Na2Cd3S4 (P-43m)

Na2Cd3S4 was built from Na2Cd3Te4 (P-43m; itself a randomly generated crystal) by replacing Te by S.

VASP relaxed the cell in PBEsol, with PBE PAW potentials (Na_pv, S, Cd), a 450 eV cutoff, Gaussian smearing of 0.02 eV. That geometry also served for the hybrid HSE06@PBE (GPAW).

The formation energy's elemental references include the S8 molecule.

The crystal is cubic (P-43m). Its primitive cell in extended XYZ format, in Å:
9
Lattice="6.0521 0 0 0 6.0521 0 0 0 6.0521" pbc="T T T"
Na 0 0 0
Na 3.026 3.026 3.026
Cd 0 3.026 0
Cd 3.026 0 0
Cd 0 0 3.026
S 1.479 1.479 1.479
S 1.479 4.573 4.573
S 4.573 4.573 1.479
S 4.573 1.479 4.573

Property | Method and value
Band gap (eV) | PBEsol gives 1.35, HSE06@PBE gives 2.35
Formation energy (eV/atom) | PBEsol gives −0.704
Volume per atom (Å³) | PBEsol gives 24.63
Mean static permittivity | PBEsol gives 9.0
Bulk modulus (GPa) | PBEsol gives 42
Harmonic-mean electron mass (m_e) | PBEsol gives 0.170
Harmonic-mean hole mass (m_e) | PBEsol gives 0.45
Mean electronic permittivity | PBEsol gives 5.36
Shear modulus (GPa) | PBEsol gives 14
Highest TO phonon at Γ (cm⁻¹) | PBEsol gives 332

In PBEsol the gap is direct; the valence edge is mainly S p; the conduction edge is mainly Cd s and S s.

At 0 K, PBEsol finds no imaginary vibration at the zone centre.

Computing times, on virtual CPUs of a shared server
Method | k-points | One run
PBEsol (VASP) | 4×4×4 | not given
HSE06@PBE (GPAW) | 2×2×2 | 46 s on 2 CPUs
One run is the wall time to compute the 9-atom cell from scratch, at fixed geometry with those k-points, plus any analysis of its bands, orbitals and charges, which differs between methods.